Relaxed point defects in Zn2Sn3O8 (P63mc)

Each is one defect in a periodic cell, named by the atoms that it adds and removes. Nearby atoms may have rearranged, and its site needn't be the most stable one. Unless it was free, the lattice is the bulk crystal's, which may come from another functional.

One O vacancy (O47Sn18Zn12, charge +2), loosely relaxed in r2SCAN:
77
Lattice="-9.3734 -5.4117 0 0 -10.8235 0 -6.2489 0 9.3104" pbc="T T T"
Zn -3.139 -1.783 0.118
O -7.685 -13.621 0.327
O -9.396 -10.648 0.323
O -3.127 -10.635 0.339
O -7.989 -8.204 0.315
O -4.552 -8.194 0.317
O -6.301 -5.239 0.315
O -4.86 -2.775 0.293
O -1.417 -2.78 0.315
O -6.279 -10.822 0.423
O -1.715 -8.174 0.37
O -9.397 -5.403 0.44
O -3.111 -5.411 0.38
Sn -4.672 -4.526 1.389
Sn -6.269 -12.592 1.483
Sn -7.802 -9.942 1.499
Sn -4.73 -9.933 1.488
Sn -1.545 -9.922 1.516
Sn -9.384 -7.18 1.509
Sn -3.152 -7.166 1.497
Sn -7.862 -4.527 1.513
Sn -1.612 -4.508 1.486
O -3.171 -3.598 2.434
O -9.372 -14.425 2.534
O -11.014 -11.671 2.533
O -7.832 -11.744 2.504
O -4.714 -11.721 2.478
O -6.264 -9.03 2.484
O -10.946 -6.31 2.493
O -7.84 -6.307 2.509
O -4.707 -6.271 2.455
O -9.388 -9.034 2.594
O -3.135 -9.001 2.597
O -6.254 -3.607 2.583
Zn -9.468 -12.578 3.273
Zn -6.244 -7.227 3.348
Zn -3.128 -1.806 3.363
Zn -5.75 -3.894 4.462
Zn -12.457 -14.449 4.624
Zn -9.341 -9.049 4.627
O -6.199 -5.67 4.929
O -4.433 -2.621 4.931
O -10.653 -13.479 5.018
O -9.274 -11.087 5.019
O -11.042 -8.074 4.99
O -7.659 -8.03 4.964
O -4.779 -8.045 4.978
O -12.494 -5.59 4.969
O -12.465 -10.835 5.088
O -6.331 -10.817 5.112
O -9.424 -5.348 5.121
Sn -10.935 -11.724 6.143
Sn -6.221 -9.004 6.115
Sn -10.932 -6.349 6.133
Sn -7.838 -6.274 6.077
Sn -4.733 -0.899 6.076
Sn -12.439 -9.071 6.183
Sn -4.615 -6.332 6.168
Sn -7.797 -11.537 6.388
Sn -9.526 -3.711 6.386
O -7.742 -4.394 6.96
O -6.312 -1.914 6.961
O -14.12 -15.386 7.13
O -12.449 -12.669 7.124
O -14.055 -9.923 7.086
O -10.869 -9.948 7.141
O -9.349 -7.143 7.142
O -7.772 -9.768 7.249
O -12.534 -7.236 7.228
O -6.246 -7.174 7.219
O -9.325 -12.651 7.276
O -11.046 -4.612 7.252
Zn -12.621 -14.454 8.085
Zn -9.395 -8.916 8.11
Zn -6.214 -3.621 8.085
Zn -12.526 -7.213 9.289
Zn -6.267 -7.211 9.267

One O vacancy (O47Sn18Zn12, charge +1, atomic moments summing to 0.7 μB), loosely relaxed in r2SCAN:
77
Lattice="-9.3734 -5.4117 0 0 -10.8235 0 -6.2489 0 9.3104" pbc="T T T"
Zn -3.146 -1.785 0.082
O -7.677 -13.619 0.332
O -9.387 -10.651 0.329
O -3.129 -10.635 0.346
O -7.977 -8.206 0.329
O -4.552 -8.203 0.312
O -1.714 -8.19 0.347
O -6.287 -5.234 0.313
O -4.867 -2.779 0.317
O -1.419 -2.778 0.322
O -6.282 -10.823 0.434
O -9.393 -5.398 0.442
O -3.125 -5.408 0.385
Sn -4.672 -4.524 1.418
Sn -6.272 -12.593 1.499
Sn -7.803 -9.942 1.514
Sn -4.731 -9.935 1.49
Sn -1.546 -9.924 1.518
Sn -9.385 -7.177 1.503
Sn -3.152 -7.174 1.477
Sn -7.859 -4.522 1.51
Sn -1.613 -4.507 1.477
O -3.163 -3.601 2.449
O -9.377 -14.419 2.526
O -11.008 -11.682 2.496
O -7.836 -11.741 2.512
O -4.71 -11.722 2.482
O -6.262 -9.031 2.491
O -10.945 -6.31 2.496
O -7.831 -6.307 2.497
O -4.705 -6.285 2.456
O -9.392 -9.024 2.59
O -3.141 -9.001 2.59
O -6.258 -3.61 2.602
Zn -9.479 -12.573 3.323
Zn -6.247 -7.227 3.368
Zn -3.129 -1.803 3.384
Zn -5.842 -3.842 4.522
Zn -12.476 -14.435 4.629
Zn -9.358 -9.032 4.635
O -6.21 -5.662 4.94
O -4.451 -2.615 4.946
O -10.73 -13.439 4.975
O -9.35 -11.043 4.971
O -11.054 -8.046 4.995
O -7.66 -8.036 4.972
O -4.808 -8.049 4.983
O -12.489 -5.581 4.978
O -12.486 -10.825 5.094
O -6.285 -10.838 5.088
O -9.383 -5.374 5.096
Sn -6.242 -9.047 6.126
Sn -10.906 -6.307 6.142
Sn -7.835 -6.292 6.11
Sn -4.716 -0.888 6.11
Sn -10.953 -11.714 6.157
Sn -7.806 -11.683 6.238
Sn -12.45 -9.055 6.18
Sn -4.633 -6.332 6.168
Sn -9.408 -3.633 6.243
O -7.734 -4.461 7.037
O -6.249 -1.881 7.044
O -14.09 -15.361 7.138
O -12.475 -12.65 7.142
O -14.052 -9.925 7.097
O -9.354 -7.179 7.147
O -10.898 -9.933 7.15
O -7.795 -9.897 7.168
O -12.505 -7.215 7.238
O -6.249 -7.209 7.231
O -10.949 -4.532 7.179
O -9.399 -12.609 7.315
Zn -12.553 -14.452 8.063
Zn -9.361 -8.977 8.075
Zn -6.206 -3.621 8.085
Zn -12.519 -7.212 9.294
Zn -6.262 -7.215 9.279

One Zn vacancy (O48Sn18Zn11, charge -2), loosely relaxed in r2SCAN:
77
Lattice="-9.3734 -5.4117 0 0 -10.8235 0 -6.2489 0 9.3104" pbc="T T T"
Zn -6.247 -7.214 0.003
O -7.495 -13.714 0.297
O -3.169 -10.703 0.347
O -9.373 -10.456 0.294
O -1.879 -8.304 0.297
O -4.598 -8.222 0.342
O -7.943 -8.142 0.344
O -6.204 -5.283 0.343
O -4.772 -2.807 0.347
O -1.431 -2.731 0.347
O -6.239 -10.819 0.419
O -9.374 -5.428 0.42
O -3.135 -5.408 0.418
Sn -6.263 -12.613 1.456
Sn -7.804 -9.941 1.456
Sn -4.727 -9.944 1.521
Sn -1.542 -9.922 1.456
Sn -9.37 -7.171 1.524
Sn -3.112 -7.202 1.457
Sn -7.832 -4.51 1.458
Sn -4.646 -4.536 1.52
Sn -1.569 -4.533 1.455
O -9.375 -14.469 2.49
O -10.964 -11.713 2.487
O -7.786 -11.711 2.486
O -4.727 -11.739 2.503
O -6.28 -9.038 2.497
O -10.929 -6.279 2.503
O -7.808 -6.281 2.499
O -4.656 -6.334 2.496
O -3.094 -3.635 2.502
O -9.376 -8.991 2.614
O -3.151 -9.039 2.614
O -6.22 -3.624 2.614
Zn -9.375 -12.632 3.27
Zn -6.244 -7.216 3.41
Zn -3.128 -1.805 3.361
Zn -9.36 -9.012 4.642
Zn -3.138 -9.016 4.642
Zn -6.24 -3.619 4.643
O -7.956 -13.442 4.948
O -10.788 -13.446 4.952
O -9.374 -10.993 4.95
O -11.086 -8.027 4.97
O -7.668 -8.03 4.991
O -4.83 -8.035 4.991
O -12.498 -5.587 4.973
O -6.243 -5.574 4.993
O -4.529 -2.617 4.971
O -12.518 -10.827 5.087
O -6.24 -10.8 5.085
O -9.356 -5.427 5.087
Sn -10.959 -11.709 6.11
Sn -7.784 -11.711 6.106
Sn -12.491 -9.049 6.138
Sn -10.908 -6.294 6.137
Sn -9.373 -3.635 6.109
Sn -4.714 -0.887 6.137
Sn -6.249 -9.031 6.203
Sn -7.82 -6.303 6.204
Sn -4.673 -6.305 6.205
O -14.052 -15.356 7.141
O -12.465 -12.619 7.132
O -7.819 -9.953 7.129
O -14.038 -9.898 7.143
O -10.918 -9.919 7.111
O -9.397 -7.208 7.143
O -10.943 -4.495 7.111
O -7.829 -4.481 7.13
O -6.254 -1.814 7.108
O -9.371 -12.625 7.209
O -12.496 -7.213 7.233
O -6.247 -7.213 7.196
Zn -12.502 -14.425 8.094
Zn -9.362 -9.022 8.093
Zn -6.25 -3.607 8.094
Zn -9.371 -12.632 9.285

One Zn vacancy (O48Sn18Zn11, charge -1, atomic moments summing to 0.9 μB), loosely relaxed in r2SCAN:
77
Lattice="-9.3734 -5.4117 0 0 -10.8235 0 -6.2489 0 9.3104" pbc="T T T"
O -7.485 -13.717 0.276
O -3.169 -10.7 0.344
O -9.372 -10.447 0.272
O -1.885 -8.307 0.276
O -4.592 -8.224 0.336
O -7.946 -8.142 0.338
O -6.205 -5.275 0.335
O -4.776 -2.811 0.341
O -1.427 -2.734 0.343
O -6.233 -10.817 0.419
O -9.373 -5.432 0.419
O -3.139 -5.406 0.419
Sn -6.25 -12.609 1.449
Sn -7.793 -9.931 1.447
Sn -4.726 -9.944 1.527
Sn -1.544 -9.933 1.45
Sn -9.371 -7.172 1.528
Sn -3.121 -7.199 1.453
Sn -7.83 -4.519 1.451
Sn -4.648 -4.536 1.526
Sn -1.578 -4.526 1.451
O -7.805 -11.722 2.447
O -9.374 -14.448 2.454
O -10.945 -11.723 2.457
O -4.722 -11.742 2.505
O -6.279 -9.03 2.495
O -10.932 -6.282 2.504
O -7.802 -6.284 2.494
O -4.664 -6.336 2.492
O -3.096 -3.63 2.502
O -9.374 -9.002 2.603
O -3.142 -9.034 2.605
O -6.231 -3.618 2.603
Zn -9.375 -12.634 3.295
Zn -6.244 -7.215 3.434
Zn -3.127 -1.807 3.38
Zn -9.357 -9.013 4.64
Zn -3.138 -9.015 4.641
Zn -6.242 -3.621 4.641
O -10.785 -13.445 4.95
O -7.957 -13.439 4.948
O -9.375 -10.997 4.949
O -11.084 -8.03 4.973
O -7.669 -8.031 4.999
O -4.83 -8.036 4.998
O -12.497 -5.586 4.976
O -6.244 -5.573 5.002
O -4.532 -2.618 4.976
O -12.519 -10.83 5.098
O -6.245 -10.799 5.098
O -9.354 -5.427 5.096
Sn -10.959 -11.71 6.115
Sn -7.786 -11.711 6.114
Sn -12.492 -9.049 6.141
Sn -10.908 -6.297 6.138
Sn -9.372 -3.635 6.112
Sn -4.713 -0.886 6.139
Sn -6.251 -9.027 6.215
Sn -7.818 -6.305 6.216
Sn -4.677 -6.308 6.216
O -12.462 -12.624 7.141
O -7.825 -9.953 7.143
O -10.911 -9.917 7.119
O -10.947 -4.492 7.116
O -7.829 -4.476 7.141
O -6.255 -1.821 7.119
O -14.05 -15.358 7.153
O -9.373 -12.627 7.212
O -14.038 -9.897 7.155
O -12.496 -7.213 7.233
O -9.4 -7.209 7.154
O -6.247 -7.213 7.212
Zn -12.49 -14.432 8.09
Zn -9.374 -9.025 8.092
Zn -6.249 -3.594 8.091
Zn -9.372 -12.632 9.273
Zn -12.494 -7.212 9.299

One Sn vacancy (O48Sn17Zn12, charge -4), loosely relaxed in r2SCAN:
77
Lattice="-9.3734 -5.4117 0 0 -10.8235 0 -6.2489 0 9.3104" pbc="T T T"
O -7.693 -13.642 0.349
O -9.39 -10.645 0.313
O -7.96 -8.192 0.342
O -1.726 -8.195 0.33
O -6.268 -5.251 0.348
O -4.838 -2.795 0.345
O -1.418 -2.777 0.34
O -6.26 -10.807 0.417
O -3.117 -10.653 0.365
O -4.566 -8.165 0.377
O -9.386 -5.416 0.442
O -3.155 -5.403 0.423
Sn -6.266 -12.599 1.457
Sn -7.804 -9.943 1.498
Sn -4.726 -9.93 1.472
Sn -1.546 -9.923 1.523
Sn -9.389 -7.184 1.499
Sn -3.142 -7.176 1.504
Sn -7.85 -4.523 1.518
Sn -4.675 -4.516 1.506
Sn -1.604 -4.508 1.469
O -7.836 -11.751 2.418
O -10.956 -11.702 2.436
O -9.379 -14.411 2.458
O -4.716 -11.718 2.474
O -6.268 -9.032 2.488
O -10.935 -6.302 2.507
O -7.83 -6.314 2.501
O -4.712 -6.305 2.476
O -3.13 -3.585 2.454
O -9.387 -9.01 2.571
O -3.155 -9.013 2.579
O -6.248 -3.609 2.596
Zn -3.145 -1.806 3.446
Zn -6.249 -7.217 3.459
Zn -9.49 -12.548 3.575
Zn -12.456 -14.373 4.719
Zn -9.397 -9.083 4.715
Zn -6.198 -3.633 4.716
O -10.719 -13.637 4.795
O -9.155 -10.95 4.794
O -4.857 -8.068 4.933
O -11.055 -7.993 4.933
O -3.309 -5.3 4.903
O -7.668 -8.025 4.992
O -12.505 -5.577 4.98
O -6.232 -5.61 4.987
O -7.904 -2.649 4.97
O -4.501 -2.617 4.973
O -6.234 -10.825 5.095
O -9.357 -5.415 5.097
Sn -7.88 -11.693 6.136
Sn -12.377 -9.189 6.133
Sn -10.896 -6.303 6.141
Sn -4.483 -6.318 6.135
Sn -9.439 -3.553 6.134
Sn -4.723 -0.926 6.14
Sn -6.234 -9.052 6.151
Sn -7.806 -6.262 6.154
O -7.839 -4.496 7.141
O -6.261 -1.786 7.135
O -14.093 -15.394 7.168
O -12.627 -12.744 7.226
O -14.051 -9.913 7.152
O -7.759 -9.913 7.18
O -10.882 -9.742 7.226
O -12.493 -7.193 7.228
O -6.264 -7.226 7.241
O -9.339 -7.145 7.174
O -10.926 -4.549 7.171
O -9.201 -12.72 7.285
Zn -12.513 -14.456 7.99
Zn -9.342 -8.99 7.99
Zn -6.255 -3.601 7.968
Zn -9.411 -12.6 9.179
Zn -12.505 -7.222 9.236
Zn -6.244 -7.216 9.265

One Sn vacancy (O48Sn17Zn12, charge -3, atomic moments summing to 0.8 μB), loosely relaxed in r2SCAN:
77
Lattice="-9.3734 -5.4117 0 0 -10.8235 0 -6.2489 0 9.3104" pbc="T T T"
O -7.682 -13.632 0.331
O -9.386 -10.642 0.307
O -7.959 -8.194 0.335
O -1.729 -8.197 0.319
O -6.271 -5.245 0.342
O -4.85 -2.793 0.346
O -1.418 -2.779 0.344
O -6.259 -10.813 0.418
O -3.12 -10.648 0.357
O -4.56 -8.178 0.351
O -9.386 -5.41 0.44
O -3.155 -5.401 0.421
Sn -6.271 -12.593 1.479
Sn -7.803 -9.943 1.496
Sn -4.727 -9.932 1.477
Sn -1.543 -9.921 1.52
Sn -9.388 -7.182 1.494
Sn -3.141 -7.175 1.495
Sn -7.858 -4.516 1.517
Sn -4.673 -4.518 1.507
Sn -1.602 -4.51 1.47
O -10.952 -11.708 2.431
O -7.845 -11.744 2.433
O -9.384 -14.395 2.461
O -4.714 -11.717 2.48
O -6.265 -9.028 2.484
O -10.932 -6.298 2.506
O -7.831 -6.309 2.496
O -4.713 -6.313 2.47
O -3.131 -3.594 2.463
O -9.383 -9.009 2.57
O -3.154 -9.011 2.574
O -6.255 -3.609 2.592
Zn -6.255 -7.217 3.443
Zn -3.139 -1.805 3.425
Zn -9.492 -12.543 3.576
Zn -12.46 -14.396 4.692
Zn -9.378 -9.072 4.689
Zn -6.224 -3.617 4.699
O -10.743 -13.613 4.835
O -9.192 -10.948 4.834
O -12.629 -10.748 4.93
O -4.842 -8.06 4.947
O -11.053 -8.008 4.942
O -7.921 -13.465 4.974
O -7.658 -8.02 4.991
O -12.505 -5.587 4.978
O -6.237 -5.598 4.977
O -4.51 -2.622 4.965
O -6.238 -10.827 5.101
O -9.359 -5.409 5.104
Sn -7.882 -11.697 6.148
Sn -12.406 -9.17 6.096
Sn -6.235 -9.054 6.146
Sn -10.897 -6.303 6.135
Sn -4.52 -6.301 6.097
Sn -9.433 -3.554 6.149
Sn -4.721 -0.925 6.138
Sn -7.808 -6.266 6.152
O -14.033 -9.926 7.148
O -7.831 -4.503 7.142
O -6.254 -1.791 7.134
O -14.076 -15.378 7.159
O -12.635 -12.745 7.239
O -7.759 -9.91 7.181
O -10.887 -9.734 7.237
O -12.486 -7.221 7.221
O -9.346 -7.17 7.165
O -6.23 -7.216 7.234
O -10.928 -4.552 7.172
O -9.213 -12.716 7.298
Zn -12.5 -14.488 8.026
Zn -9.314 -8.988 8.019
Zn -6.246 -3.607 7.979
Zn -9.407 -12.607 9.198
Zn -12.508 -7.219 9.241
Zn -6.25 -7.209 9.275

One interstitial O atom (O49Sn18Zn12, charge -2), loosely relaxed in r2SCAN:
79
Lattice="-9.3734 -5.4117 0 0 -10.8235 0 -6.2489 0 9.3104" pbc="T T T"
O -7.526 -13.625 0.242
Zn -9.368 -12.749 0.233
O -3.184 -10.528 0.239
O -8.037 -8.317 0.237
O -1.836 -8.215 0.241
Zn -6.355 -7.161 0.228
O -9.373 -5.412 0.236
O -6.195 -5.123 0.239
O -1.34 -2.895 0.24
Zn -3.023 -1.738 0.232
O -9.37 -10.76 0.394
O -6.25 -10.825 0.416
O -4.632 -8.153 0.396
O -3.124 -5.412 0.405
O -4.743 -2.735 0.394
Sn -6.247 -12.599 1.491
Sn -1.48 -9.969 1.499
Sn -7.787 -9.937 1.488
Sn -4.712 -9.938 1.489
Sn -3.124 -7.187 1.478
Sn -9.376 -7.125 1.498
Sn -7.89 -4.559 1.498
Sn -4.66 -4.523 1.477
Sn -1.585 -4.524 1.477
O -9.371 -13.916 1.977
O -7.359 -6.58 1.969
O -2.016 -1.157 1.975
O -10.993 -11.685 2.522
O -7.757 -11.686 2.533
O -4.748 -11.7 2.535
O -6.242 -9.089 2.533
O -4.622 -6.284 2.523
O -3.13 -3.68 2.523
O -9.375 -8.979 2.6
O -3.087 -9.039 2.6
O -6.282 -3.633 2.6
O -9.37 -5.417 2.748
Zn -9.382 -12.546 3.402
Zn -6.174 -7.249 3.401
Zn -3.189 -1.853 3.403
Zn -12.473 -14.428 4.642
Zn -9.382 -8.996 4.643
Zn -6.257 -3.623 4.642
O -7.973 -13.457 4.979
O -10.762 -13.445 4.992
O -9.379 -10.988 4.966
O -11.091 -8.006 4.992
O -7.667 -8.006 4.979
O -4.827 -8.025 4.966
O -12.472 -5.584 4.982
O -6.264 -5.597 4.991
O -4.536 -2.625 4.968
O -12.496 -10.821 5.101
O -6.246 -10.82 5.068
O -9.371 -5.407 5.22
Sn -7.782 -11.711 6.136
Sn -6.251 -9.045 6.136
Sn -4.707 -0.88 6.136
Sn -10.952 -11.705 6.165
Sn -12.5 -9.041 6.164
Sn -10.922 -6.292 6.218
Sn -7.831 -6.31 6.217
Sn -4.662 -6.302 6.163
Sn -9.359 -3.622 6.219
O -14.049 -15.32 7.086
O -12.486 -12.628 7.124
O -14.067 -9.925 7.123
O -10.935 -9.906 7.125
O -7.821 -9.915 7.085
O -6.243 -1.811 7.086
O -9.388 -7.233 7.167
O -10.941 -4.481 7.169
O -7.783 -4.511 7.168
O -9.355 -12.599 7.262
O -12.523 -7.209 7.263
O -6.235 -7.237 7.261
Zn -12.508 -14.424 8.09
Zn -9.367 -9.031 8.089
Zn -6.238 -3.595 8.086

One interstitial O atom (O49Sn18Zn12, charge -1, atomic moments summing to 0.9 μB), loosely relaxed in r2SCAN:
79
Lattice="-9.3734 -5.4117 0 0 -10.8235 0 -6.2489 0 9.3104" pbc="T T T"
Zn -9.365 -12.757 0.207
O -8.037 -8.312 0.243
O -1.837 -8.218 0.248
Zn -6.359 -7.16 0.203
O -1.341 -2.894 0.242
Zn -3.022 -1.733 0.205
O -7.529 -13.633 0.253
O -3.175 -10.535 0.254
O -6.199 -5.13 0.251
O -9.371 -10.766 0.382
O -6.248 -10.826 0.408
O -4.632 -8.153 0.378
O -9.372 -5.406 0.439
O -3.125 -5.414 0.4
O -4.742 -2.738 0.378
Sn -6.228 -12.597 1.48
Sn -7.793 -9.956 1.478
Sn -4.723 -9.923 1.478
Sn -1.53 -9.938 1.527
Sn -9.375 -7.187 1.507
Sn -3.143 -7.185 1.47
Sn -7.839 -4.53 1.527
Sn -4.65 -4.513 1.47
Sn -1.58 -4.543 1.469
O -9.373 -13.969 2.002
O -7.423 -6.55 2
O -1.952 -1.132 2.003
O -10.995 -11.704 2.509
O -7.755 -11.707 2.515
O -4.723 -11.694 2.51
O -6.258 -9.075 2.508
O -4.643 -6.28 2.506
O -3.116 -3.669 2.505
O -9.376 -9 2.602
O -3.104 -9.028 2.609
O -6.264 -3.623 2.609
O -9.369 -5.411 2.944
Zn -9.382 -12.547 3.398
Zn -6.178 -7.251 3.397
Zn -3.185 -1.854 3.398
Zn -12.481 -14.418 4.657
Zn -9.388 -9.006 4.65
Zn -6.245 -3.62 4.656
O -7.963 -13.455 4.975
O -10.761 -13.443 4.98
O -9.374 -10.99 4.966
O -11.096 -8.006 4.974
O -7.669 -8.015 4.968
O -4.831 -8.026 4.966
O -12.479 -5.576 4.973
O -6.26 -5.598 4.975
O -4.537 -2.618 4.97
O -12.496 -10.818 5.098
O -6.245 -10.819 5.063
O -9.371 -5.401 5.128
Sn -7.779 -11.707 6.133
Sn -6.25 -9.047 6.134
Sn -4.711 -0.877 6.137
Sn -10.953 -11.702 6.162
Sn -12.503 -9.041 6.162
Sn -10.933 -6.296 6.19
Sn -7.819 -6.315 6.188
Sn -4.66 -6.303 6.159
Sn -9.36 -3.608 6.197
O -14.065 -15.329 7.113
O -12.485 -12.634 7.118
O -14.076 -9.922 7.118
O -10.928 -9.899 7.12
O -7.804 -9.921 7.109
O -9.385 -7.212 7.134
O -10.926 -4.494 7.143
O -7.801 -4.519 7.141
O -6.245 -1.789 7.116
O -9.355 -12.598 7.257
O -12.521 -7.207 7.256
O -6.236 -7.237 7.253
Zn -12.504 -14.43 8.077
Zn -9.363 -9.024 8.077
Zn -6.244 -3.6 8.068

One interstitial Zn atom (O48Sn18Zn13, charge +2), loosely relaxed in r2SCAN:
79
Lattice="-9.3734 -5.4117 0 0 -10.8235 0 -6.2489 0 9.3104" pbc="T T T"
O -7.653 -13.571 0.263
O -3.167 -10.666 0.263
O -9.37 -10.615 0.319
O -7.926 -8.235 0.262
O -4.507 -8.226 0.32
O -1.68 -8.138 0.276
O -9.374 -5.413 0.276
O -6.207 -5.302 0.277
O -4.869 -2.808 0.318
O -1.487 -2.798 0.278
O -6.249 -10.825 0.446
O -3.125 -5.414 0.436
Sn -7.793 -4.513 1.249
Sn -1.569 -9.905 1.251
Sn -9.385 -7.231 1.251
Sn -6.235 -12.595 1.509
Sn -7.789 -9.952 1.508
Sn -4.724 -9.928 1.509
Sn -3.125 -7.18 1.497
Sn -4.654 -4.529 1.496
Sn -1.595 -4.53 1.496
O -9.361 -14.559 2.435
O -7.928 -6.262 2.437
O -10.831 -6.24 2.437
O -7.823 -11.759 2.476
O -10.92 -11.743 2.477
O -4.654 -11.721 2.477
O -9.379 -8.967 2.537
O -6.272 -8.996 2.477
O -3.076 -9.044 2.538
O -4.708 -6.32 2.478
O -6.293 -3.641 2.538
O -3.119 -3.589 2.478
Zn -9.371 -12.644 3.414
Zn -6.263 -7.21 3.414
Zn -3.11 -1.795 3.414
Zn -9.372 -5.412 3.481
Zn -9.373 -9.003 4.612
Zn -3.108 -9.022 4.613
Zn -6.256 -3.613 4.613
O -9.353 -10.987 4.941
O -4.838 -8.045 4.941
O -4.547 -2.604 4.942
O -10.738 -13.49 4.977
O -7.98 -13.48 5.008
O -12.494 -10.819 4.995
O -11.061 -7.963 4.978
O -7.684 -7.988 5.009
O -12.45 -5.579 5.01
O -6.313 -5.594 4.978
O -6.246 -10.819 5.058
O -9.37 -5.409 5.279
Sn -10.959 -11.693 6.071
Sn -7.777 -11.696 6.13
Sn -12.505 -9.052 6.07
Sn -6.24 -9.056 6.131
Sn -4.646 -6.301 6.069
Sn -4.723 -0.884 6.13
Sn -10.956 -6.31 6.302
Sn -7.797 -6.329 6.302
Sn -9.359 -3.583 6.301
O -14.053 -15.333 7.132
O -12.48 -12.601 7.066
O -14.044 -9.942 7.066
O -10.958 -9.915 7.067
O -7.807 -9.911 7.132
O -6.252 -1.803 7.132
O -9.384 -12.564 7.25
O -9.384 -7.195 7.223
O -6.188 -7.228 7.25
O -10.912 -4.501 7.221
O -7.814 -4.525 7.22
O -12.539 -7.253 7.25
Zn -12.489 -14.36 7.984
Zn -9.431 -9.043 7.987
Zn -6.19 -3.645 7.984
Zn -15.592 -12.558 9.287
Zn -9.449 -12.636 9.287
Zn -12.452 -7.278 9.287

One interstitial Sn atom (O48Sn19Zn12, charge +4), loosely relaxed in r2SCAN:
79
Lattice="-9.3734 -5.4117 0 0 -10.8235 0 -6.2489 0 9.3104" pbc="T T T"
Zn -0.086 -7.154 0.029
O -4.804 -2.744 0.237
O -7.737 -13.539 0.257
O -6.255 -10.706 0.288
O -9.437 -10.597 0.262
O -3.072 -10.641 0.268
O -1.743 -8.169 0.309
O -7.921 -8.054 0.309
O -4.55 -8.084 0.291
O -6.247 -5.15 0.336
O -1.393 -2.755 0.314
O -9.344 -5.359 0.456
O -3.159 -5.363 0.456
Sn -6.261 -12.557 1.213
Sn -4.652 -9.863 1.246
Sn -7.843 -9.839 1.245
Sn -1.526 -9.877 1.5
Sn -9.399 -7.123 1.484
Sn -3.097 -7.128 1.483
Sn -1.615 -4.454 1.508
Sn -7.838 -4.429 1.473
Sn -4.667 -4.441 1.481
O -7.706 -11.573 2.417
O -4.811 -11.596 2.418
O -9.36 -14.349 2.472
O -10.919 -11.66 2.47
O -9.325 -8.97 2.539
O -6.243 -9.037 2.502
O -3.181 -8.975 2.536
O -7.764 -6.281 2.506
O -4.731 -6.295 2.501
O -10.943 -6.249 2.486
O -6.253 -3.487 2.526
O -3.16 -3.529 2.48
Zn -9.368 -12.549 3.409
Zn -3.14 -1.734 3.402
Zn -6.254 -10.825 3.486
Sn -6.246 -7.177 3.512
Zn -9.397 -8.979 4.603
Zn -3.104 -8.976 4.599
Zn -6.254 -3.497 4.591
O -10.801 -13.361 4.925
O -11.094 -7.981 4.918
O -6.239 -5.565 4.933
O -7.933 -13.307 4.963
O -9.325 -10.929 4.986
O -7.593 -7.985 4.962
O -4.891 -7.974 4.982
O -12.568 -5.526 4.954
O -9.331 -5.361 5.005
O -4.57 -2.509 4.987
O -12.538 -10.772 5.068
O -6.248 -10.717 5.28
Sn -10.898 -6.238 6.037
Sn -9.38 -3.57 6.049
Sn -10.974 -11.642 6.107
Sn -12.496 -8.986 6.105
Sn -7.863 -6.198 6.19
Sn -4.639 -6.192 6.24
Sn -7.835 -11.658 6.287
Sn -4.673 -0.848 6.279
Sn -6.233 -8.95 6.377
O -10.903 -4.478 7.048
O -12.492 -12.573 7.137
O -10.949 -9.863 7.113
O -14.079 -9.804 7.14
O -9.383 -7.16 7.071
O -7.828 -4.404 7.081
O -14.027 -15.272 7.209
O -9.419 -12.596 7.227
O -7.812 -9.844 7.212
O -12.439 -7.16 7.219
O -6.257 -1.686 7.223
O -6.263 -7.089 7.271
Zn -12.397 -14.412 7.97
Zn -9.395 -8.919 7.987
Zn -6.32 -3.518 7.998
Zn -9.322 -12.614 9.248
Zn -12.471 -7.076 9.216

One interstitial Sn atom (O48Sn19Zn12, charge +2), loosely relaxed in r2SCAN:
79
Lattice="-9.3734 -5.4117 0 0 -10.8235 0 -6.2489 0 9.3104" pbc="T T T"
O -9.379 -10.706 0.332
O -3.11 -10.552 0.335
O -4.61 -8.194 0.346
O -5.001 -2.857 0.255
O -1.312 -2.811 0.301
O -7.777 -13.698 0.408
O -7.998 -8.199 0.428
O -1.724 -8.245 0.396
O -3.178 -5.451 0.392
O -6.408 -5.279 0.382
Sn -3.17 -1.826 0.427
O -6.317 -10.834 0.459
O -9.41 -5.421 0.698
Sn -4.746 -4.591 1.429
Sn -1.606 -4.608 1.436
Sn -6.362 -12.619 1.499
Sn -4.798 -9.9 1.506
Sn -3.185 -7.198 1.493
Sn -7.836 -9.972 1.552
Sn -1.607 -9.881 1.707
Sn -9.355 -7.262 1.703
Sn -7.855 -4.508 1.738
O -4.572 -11.841 2.241
O -3.167 -3.448 2.174
O -1.746 -1.015 2.359
O -11.036 -11.724 2.518
O -4.703 -6.291 2.511
O -7.853 -11.748 2.568
O -6.305 -9.066 2.579
O -6.224 -3.603 2.644
O -9.434 -14.471 2.687
O -9.462 -9.108 2.651
O -3.227 -9.006 2.656
O -7.877 -6.306 2.678
Zn -9.494 -12.606 3.431
Zn -6.231 -7.201 3.399
Zn -3.149 -1.909 3.537
Zn -12.487 -14.405 4.694
Zn -9.49 -9.059 4.693
Zn -6.27 -3.7 4.684
O -4.557 -2.695 4.949
O -9.46 -11.019 4.999
O -6.286 -10.879 4.979
O -7.788 -8.06 4.963
O -11.163 -8.047 5.012
O -4.837 -8.033 4.951
O -12.501 -5.583 4.952
O -6.287 -5.647 5.004
O -7.972 -2.719 5.016
O -10.803 -13.449 5.058
O -9.438 -5.436 5.141
O -12.521 -10.844 5.156
Sn -6.306 -9.04 5.926
Sn -7.859 -11.78 5.999
Sn -4.713 -0.935 5.977
Sn -12.519 -9.091 6.236
Sn -10.942 -6.326 6.223
Sn -7.886 -6.326 6.175
Sn -4.707 -6.313 6.191
Sn -9.421 -3.674 6.239
Sn -11.013 -11.751 6.26
O -4.838 -9.997 7.128
O -12.586 -12.669 7.194
O -7.726 -10.012 7.151
O -14.118 -9.92 7.168
O -10.942 -9.942 7.206
O -9.402 -7.267 7.175
O -6.296 -7.302 7.212
O -12.583 -7.218 7.243
O -7.843 -4.55 7.192
O -11.021 -4.545 7.196
O -6.255 -1.702 7.174
O -9.369 -12.636 7.332
Zn -12.611 -14.48 8.074
Zn -9.376 -9.028 8.095
Zn -6.273 -3.641 8.083
Zn -6.267 -10.829 8.203
Zn -6.298 -7.256 9.256
Zn -12.57 -7.232 9.295
